Relaxed structures from a DFT study of interstitial H in amorphous In-Ga oxide (In:Ga = 1:2)

They can include metastable forms and reference structures, such as a clean host or a free molecule. Learned potentials proposed many of the starting structures, and made any amorphous part.

A periodic cell (Ga48HIn24O108, charge -1), relaxed in r2SCAN:
181
Lattice="13.0356 0 0 0 13.0356 0 0 0 13.0356" pbc="T T T"
O 12.086 4.38 0.001
Ga 10.842 0.387 0.126
O 0.942 1.684 0.201
O 3.764 2.917 0.229
O 1.067 6.378 0.152
O 6.372 4.787 0.33
O 6.164 9.129 0.397
O 11.138 2.116 0.592
O 3.964 5.925 0.68
O 8.784 8.318 0.69
Ga 10.017 9.745 0.75
O 3.454 8.639 0.789
O 4.36 11.286 0.947
Ga 12.802 2.893 0.965
H 4.907 10.485 0.985
In 2.801 1.108 1.07
Ga 4.698 4.285 1.094
In 2.367 10.416 1.135
O 0.54 9.338 1.299
O 6.913 2.446 1.401
Ga 7.777 4.197 1.437
In 10.346 6.812 1.407
In 5.979 12.669 1.549
O 11.044 12.516 1.717
O 8.927 10.757 1.798
O 1.681 12.325 1.848
O 1.005 3.877 1.934
Ga 0.86 5.715 1.855
O 7.988 0.332 1.995
O 10.977 8.733 2.021
O 9.014 5.421 2.124
In 7.261 9.501 2.224
O 4.438 0.678 2.445
O 12.188 6.114 2.381
In 4.036 7.32 2.356
Ga 9.366 12.344 2.609
Ga 12.556 9.166 2.838
In 12.904 12.817 2.821
O 12.507 1.866 2.899
O 4.593 3.915 2.881
O 2.33 6.096 2.894
O 5.854 6.286 3.049
O 6.358 11.261 2.984
O 2.229 1.631 3.103
Ga 7.726 1.903 3.087
O 5.43 8.797 3.247
O 7.49 3.867 3.41
O 9.552 1.677 3.586
Ga 1.034 2.949 3.563
O 12.579 10.866 3.627
In 3.017 12.342 3.638
O 2.897 8.601 3.755
O 8.001 8.432 3.895
Ga 4.148 10.007 3.913
Ga 8.857 5.221 4.011
In 4.089 2.22 4.06
Ga 11.171 2.607 4.088
Ga 5.8 4.752 4.187
O 0.003 8.101 4.248
O 10.114 6.699 4.286
Ga 6.437 7.52 4.34
O 9.181 12.197 4.436
O 6.732 1.1 4.495
O 12.672 3.855 4.494
Ga 2.742 5.374 4.537
In 12.161 6.147 4.504
O 10.081 4.03 4.776
O 1.04 12.7 4.778
O 2.295 3.621 4.881
In 6.517 12.117 4.86
Ga 9.442 8.235 5.003
O 7.392 5.873 5.143
Ga 1.726 8.068 5.121
O 4.339 5.946 5.173
O 3.627 0.519 5.316
Ga 0.283 11.075 5.309
Ga 9.387 0.828 5.375
O 5.324 3.342 5.372
O 4.915 10.773 5.449
O 11.205 1.296 5.5
O 1.314 6.151 5.477
O 10.453 9.697 5.459
O 1.439 9.792 5.887
O 7.484 10.59 5.864
Ga 9.255 11.035 6.026
O 6.014 8.028 6.138
Ga 1.968 0.655 6.251
O 8.556 2.264 6.301
In 0.611 4.206 6.386
O 0.67 1.935 6.521
In 6.502 2.134 6.517
O 11.81 5.509 6.481
Ga 9.752 3.645 6.582
O 3.089 8.109 6.562
Ga 5.973 9.82 6.731
Ga 4.55 6.971 6.792
O 9.081 7.646 6.814
O 12.281 11.251 6.814
O 9.287 12.698 6.887
Ga 12.034 1.489 7.131
Ga 7.548 6.17 7.067
O 6.223 0.101 7.181
Ga 11.292 9.757 7.334
Ga 2.698 9.867 7.27
O 2.084 12.002 7.298
O 9.055 5.116 7.36
Ga 10.602 6.508 7.44
O 5.753 5.624 7.471
O 3.152 1.425 7.648
O 11.84 8.038 7.626
O 11.12 3.023 7.683
In 4.189 12.633 7.696
O 9.586 10.238 7.87
O 4.424 10.45 7.877
O 0.725 4.044 8.411
Ga 8.485 8.791 8.399
O 6.937 9.873 8.379
O 6.383 3.088 8.474
In 8.008 12.66 8.48
O 3.318 4.311 8.618
In 0.329 11.767 8.606
O 12.117 0.514 8.683
O 4.582 7.67 8.701
Ga 5.159 4.459 8.808
O 7.574 7.119 8.762
Ga 2.872 2.519 9.008
O 1.929 9.474 8.96
O 1.682 6.862 9.092
O 8.722 1.525 9.192
O 10.833 6.007 9.215
In 11.838 4.166 9.337
In 0.043 8.197 9.324
O 12.107 10.175 9.301
Ga 1.702 5.107 9.629
Ga 3.007 8.037 9.564
Ga 7.69 2.886 9.816
Ga 6.036 7.217 9.777
In 5.51 10.562 9.795
O 4.238 12.434 9.795
O 9.465 8.52 9.987
In 10.534 0.917 10.071
O 9.472 12.1 10.111
O 6.828 12.232 10.168
O 1.448 12.452 10.165
O 4.277 2.483 10.323
O 5.597 5.469 10.364
O 1.681 2.509 10.488
O 8.267 4.512 10.507
O 0.049 5.279 10.586
In 9.414 6.486 10.61
In 10.373 10.28 10.555
O 10.921 2.905 10.742
O 6.074 8.716 10.904
In 5.216 0.74 11.111
O 2.704 4.935 11.248
Ga 2.819 11.706 11.185
O 6.819 2.234 11.337
O 3.458 7.672 11.331
O 4.056 10.328 11.272
In 0.713 0.877 11.368
O 12.95 8.057 11.407
O 11.816 0.13 11.613
Ga 3.097 3.18 11.595
Ga 6.92 5.11 11.649
Ga 8.07 12.117 11.597
O 7.665 6.837 11.688
O 8.507 10.344 11.969
Ga 12.558 6.13 12.097
O 3.272 0.252 12.187
O 10.724 6.486 12.349
Ga 7.562 8.657 12.273
Ga 4.573 8.896 12.338
O 1.491 10.704 12.254
O 9.136 0.516 12.364
Ga 2.763 6.364 12.426
Ga 10.563 3.483 12.476
Ga 0.047 9.536 12.527
O 11.288 10.168 12.481
O 6.588 13.017 12.633
Ga 7.747 1.742 12.909
O 8.822 3.449 13.032

A periodic cell (Ga48HIn24O108, charge -1), relaxed in HSE06:
181
Lattice="13.0356 0 0 0 13.0356 0 0 0 13.0356" pbc="T T T"
Ga 10.849 0.391 0.136
O 1.071 6.37 0.145
O 0.975 1.718 0.162
O 3.753 2.925 0.23
O 6.38 4.763 0.321
O 6.168 9.122 0.388
O 11.17 2.118 0.59
O 3.971 5.929 0.676
O 8.782 8.318 0.693
Ga 10.017 9.738 0.738
O 3.464 8.666 0.805
Ga 12.823 2.911 0.922
O 4.362 11.283 0.928
H 4.891 10.48 1.022
In 2.805 1.108 1.069
Ga 4.697 4.287 1.089
In 2.366 10.436 1.131
O 0.546 9.36 1.3
O 6.951 2.428 1.403
Ga 7.79 4.184 1.431
In 10.346 6.811 1.404
In 5.971 12.666 1.54
O 11.045 12.527 1.727
O 8.945 10.737 1.811
O 0.97 3.886 1.939
Ga 0.856 5.723 1.852
O 1.675 12.337 1.854
O 7.971 0.301 2.034
O 10.996 8.724 1.992
O 9.016 5.421 2.117
In 7.271 9.486 2.208
In 4.031 7.323 2.348
O 4.439 0.675 2.445
O 12.189 6.126 2.381
Ga 9.368 12.326 2.619
Ga 12.557 9.174 2.831
In 12.905 12.81 2.835
O 12.503 1.842 2.932
O 4.601 3.905 2.869
O 2.334 6.089 2.879
O 6.357 11.24 2.944
O 2.224 1.653 3.072
Ga 7.733 1.887 3.095
O 5.827 6.284 3.061
O 5.433 8.794 3.224
O 7.491 3.865 3.398
O 9.548 1.675 3.598
Ga 1.006 2.944 3.556
O 12.586 10.865 3.635
In 3.02 12.345 3.636
O 2.922 8.578 3.773
O 7.992 8.434 3.895
Ga 4.153 9.998 3.901
Ga 8.855 5.218 4.006
In 4.044 2.239 4.053
Ga 11.163 2.594 4.103
Ga 5.798 4.74 4.179
O 0.01 8.108 4.239
O 10.106 6.703 4.277
Ga 6.43 7.52 4.329
O 9.208 12.187 4.447
O 6.812 1.055 4.542
O 12.655 3.856 4.497
Ga 2.731 5.373 4.527
In 12.152 6.166 4.493
O 10.066 4.023 4.779
In 6.545 12.08 4.804
O 1.039 12.697 4.776
O 2.274 3.624 4.86
Ga 9.428 8.229 5.006
O 7.391 5.876 5.135
Ga 1.729 8.068 5.117
O 4.327 5.909 5.187
O 3.596 0.543 5.291
O 5.342 3.303 5.34
Ga 0.298 11.074 5.314
Ga 9.355 0.828 5.382
O 4.937 10.779 5.421
O 11.172 1.307 5.527
O 1.305 6.151 5.457
O 10.437 9.687 5.476
O 1.469 9.801 5.877
O 7.485 10.597 5.867
Ga 9.252 11.037 6.043
O 5.986 8.039 6.112
Ga 1.962 0.659 6.253
O 8.543 2.265 6.328
In 0.586 4.221 6.372
O 0.666 1.94 6.526
In 6.493 2.122 6.525
O 11.81 5.546 6.46
Ga 9.741 3.64 6.582
O 3.072 8.087 6.572
Ga 5.97 9.826 6.715
Ga 4.546 6.969 6.775
O 9.084 7.643 6.816
O 12.296 11.22 6.819
O 9.24 12.697 6.896
Ga 12.031 1.51 7.134
Ga 7.553 6.167 7.06
O 6.195 0.139 7.257
O 9.055 5.119 7.345
Ga 11.287 9.745 7.335
Ga 2.704 9.842 7.275
O 2.065 12.028 7.309
Ga 10.6 6.506 7.448
O 5.755 5.64 7.466
O 3.161 1.423 7.649
O 11.125 3.048 7.678
O 11.833 8.04 7.675
In 4.175 12.639 7.726
O 9.588 10.232 7.877
O 4.414 10.468 7.856
O 0.707 4.086 8.389
Ga 8.48 8.79 8.398
O 6.912 9.84 8.365
O 6.385 3.11 8.479
In 7.988 12.713 8.498
O 3.331 4.301 8.639
In 0.319 11.785 8.604
O 12.103 0.517 8.674
O 4.574 7.676 8.697
Ga 5.169 4.484 8.804
O 7.573 7.121 8.751
Ga 2.911 2.51 9.016
O 1.942 9.461 8.96
O 1.681 6.868 9.129
O 8.729 1.539 9.221
O 10.799 5.979 9.217
In 11.835 4.17 9.338
In 0.068 8.23 9.333
O 12.116 10.194 9.314
Ga 1.693 5.104 9.625
Ga 3.015 8.029 9.582
Ga 7.681 2.898 9.826
Ga 6.037 7.239 9.755
In 5.511 10.555 9.784
O 4.248 12.428 9.812
O 9.459 8.527 9.989
In 10.54 0.913 10.073
O 9.478 12.107 10.125
O 6.839 12.199 10.172
O 1.439 12.443 10.176
O 4.277 2.456 10.35
O 5.605 5.495 10.356
O 1.689 2.498 10.467
O 8.256 4.516 10.528
In 10.374 10.282 10.546
O 0.042 5.274 10.583
In 9.427 6.501 10.626
O 10.931 2.898 10.734
O 6.081 8.722 10.897
In 5.22 0.723 11.127
O 2.693 4.921 11.248
O 4.049 10.311 11.243
Ga 2.823 11.704 11.188
O 6.826 2.198 11.33
O 3.466 7.668 11.348
In 0.715 0.881 11.355
O 12.957 8.069 11.406
O 11.823 0.158 11.62
Ga 3.088 3.169 11.597
Ga 6.915 5.144 11.649
Ga 8.078 12.111 11.603
O 7.684 6.85 11.692
O 8.518 10.343 11.98
Ga 12.563 6.138 12.087
O 3.288 0.239 12.2
Ga 7.563 8.665 12.269
Ga 4.571 8.909 12.344
O 1.497 10.705 12.26
O 9.138 0.501 12.393
Ga 2.768 6.348 12.419
O 10.736 6.505 12.354
Ga 10.571 3.466 12.466
Ga 0.048 9.544 12.529
O 11.287 10.166 12.469
O 6.593 13.007 12.636
Ga 7.757 1.739 12.899
O 8.841 3.431 13.033
O 12.08 4.385 13.015

A periodic cell (Ga48In24O108), relaxed in r2SCAN:
180
Lattice="13.0356 0 0 0 13.0356 0 0 0 13.0356" pbc="T T T"
Ga 10.8 0.581 0.193
O 3.751 2.809 0.224
O 1.129 6.463 0.227
O 6.366 4.742 0.312
O 6.281 9.04 0.316
O 0.876 1.395 0.441
O 3.476 8.275 0.558
O 8.949 8.331 0.588
O 11.112 2.312 0.674
O 3.875 5.724 0.719
Ga 10.149 9.779 0.784
Ga 12.887 2.835 1.04
In 2.861 0.976 1.149
Ga 4.727 4.144 1.074
In 2.369 10.099 1.243
O 0.452 9.276 1.318
O 7.079 2.461 1.38
Ga 7.828 4.255 1.437
In 10.422 6.785 1.432
In 5.867 12.383 1.43
O 4.237 10.928 1.548
O 11.005 12.619 1.731
O 9.014 10.76 1.785
Ga 0.944 5.722 1.901
O 1.094 3.877 1.994
O 10.965 8.703 2.122
In 7.485 9.274 2.071
O 1.771 12.103 2.095
O 7.735 0.16 2.244
O 9.027 5.489 2.196
In 4.138 7.146 2.294
O 12.249 6.098 2.447
O 4.496 0.534 2.512
Ga 9.333 12.371 2.632
In 12.931 12.815 2.744
O 4.711 3.765 2.849
O 12.543 1.847 2.902
Ga 12.539 9.195 2.9
O 6.478 10.954 2.863
O 5.95 6.122 3.032
O 2.276 1.577 3.129
Ga 7.706 1.869 3.086
O 2.311 6.267 3.054
O 5.586 8.527 3.07
O 2.991 9.045 3.187
Ga 4.686 10.109 3.174
O 7.57 3.827 3.427
O 9.551 1.565 3.567
Ga 1.08 2.919 3.608
O 12.466 10.915 3.647
In 2.953 12.454 3.847
O 8.087 8.346 3.882
In 4.11 2.228 4.135
Ga 11.195 2.532 4.099
Ga 5.895 4.63 4.127
Ga 8.932 5.187 4.069
Ga 6.523 7.407 4.307
O 0.221 8.164 4.255
O 6.658 1.192 4.544
O 12.68 3.77 4.527
O 10.24 6.641 4.456
In 6.556 12.183 4.542
O 9.047 12.157 4.474
In 12.309 6.124 4.616
O 4.533 11.261 4.614
Ga 2.663 5.389 4.674
Ga 2.003 8.552 4.692
O 10.086 3.929 4.792
O 0.951 12.849 4.823
O 2.39 3.569 4.853
Ga 9.481 8.19 5.047
O 4.281 6.059 5.117
O 7.442 5.846 5.174
Ga 0.221 11.202 5.292
Ga 9.373 0.787 5.401
O 5.331 3.431 5.433
O 1.8 10.283 5.404
O 3.575 0.646 5.483
O 11.192 1.226 5.529
O 10.375 9.712 5.518
O 1.182 5.912 5.631
O 7.287 10.737 5.844
O 5.974 8.107 6.018
Ga 9.132 11.004 6.081
O 3.066 8.313 6.237
O 8.602 2.236 6.347
Ga 1.903 0.733 6.379
In 6.543 2.216 6.537
In 0.549 4.094 6.482
O 0.577 1.957 6.619
Ga 9.833 3.612 6.624
O 11.713 5.312 6.581
Ga 4.483 7.09 6.671
O 8.99 7.609 6.837
Ga 6.046 9.791 6.779
O 12.423 11.046 6.893
O 9.3 12.656 6.926
Ga 2.777 10.128 7.017
Ga 7.526 6.132 7.102
Ga 11.976 1.36 7.196
O 6.238 0.299 7.345
O 2.096 12.102 7.343
O 9.031 5.056 7.404
Ga 10.5 6.428 7.396
Ga 11.261 9.695 7.403
O 5.693 5.746 7.472
O 11.722 7.929 7.545
O 4.555 10.678 7.452
In 4.215 12.86 7.716
O 3.013 1.544 7.785
O 11.12 2.922 7.796
O 9.532 10.184 7.924
O 6.9 9.773 8.422
O 6.371 3.199 8.477
O 4.453 7.832 8.513
Ga 8.475 8.721 8.49
In 8.024 12.835 8.512
O 0.831 3.988 8.55
O 12.122 0.351 8.71
O 3.295 4.44 8.665
O 2.107 9.79 8.744
In 0.457 11.519 8.712
Ga 5.127 4.535 8.794
O 7.533 7.081 8.809
O 1.556 7.034 8.982
Ga 2.669 2.681 9.09
O 8.771 1.642 9.236
O 10.84 6.068 9.234
O 12.067 9.964 9.335
In 11.891 4.171 9.357
Ga 2.86 8.237 9.42
In 12.597 7.684 9.46
Ga 1.771 5.304 9.618
Ga 5.872 7.294 9.616
Ga 7.654 2.946 9.813
In 5.53 10.654 9.785
O 4.216 12.408 9.77
In 10.598 1.004 10.081
O 9.449 8.474 10.098
O 6.844 12.286 10.132
O 9.492 12.206 10.166
O 5.509 5.587 10.347
O 1.395 12.354 10.327
O 4.179 2.541 10.356
O 8.156 4.572 10.502
O 0.02 5.567 10.454
In 10.334 10.332 10.551
O 1.603 2.549 10.686
In 9.374 6.389 10.657
O 10.917 3.033 10.782
O 6.069 8.718 10.813
In 5.135 0.769 11.126
O 3.444 7.783 11.127
O 6.79 2.22 11.316
O 2.637 5.076 11.302
Ga 2.805 11.622 11.286
O 4.241 10.476 11.441
In 0.731 0.85 11.486
O 12.716 7.963 11.545
Ga 6.822 5.227 11.639
Ga 8.034 12.178 11.613
O 11.779 0.282 11.695
Ga 3.064 3.317 11.651
O 7.713 6.839 11.796
O 8.496 10.391 11.889
Ga 7.647 8.684 12.138
Ga 12.672 6.044 12.188
O 3.293 0.14 12.278
Ga 4.686 8.908 12.296
O 1.58 10.492 12.307
O 10.702 5.997 12.415
O 9.062 0.567 12.492
Ga 10.68 3.749 12.511
Ga 2.846 6.602 12.477
Ga 0.023 9.491 12.536
O 11.324 10.238 12.478
O 6.474 12.898 12.592
Ga 7.833 1.947 12.823
O 12.46 4.266 12.911
O 8.883 3.607 12.989
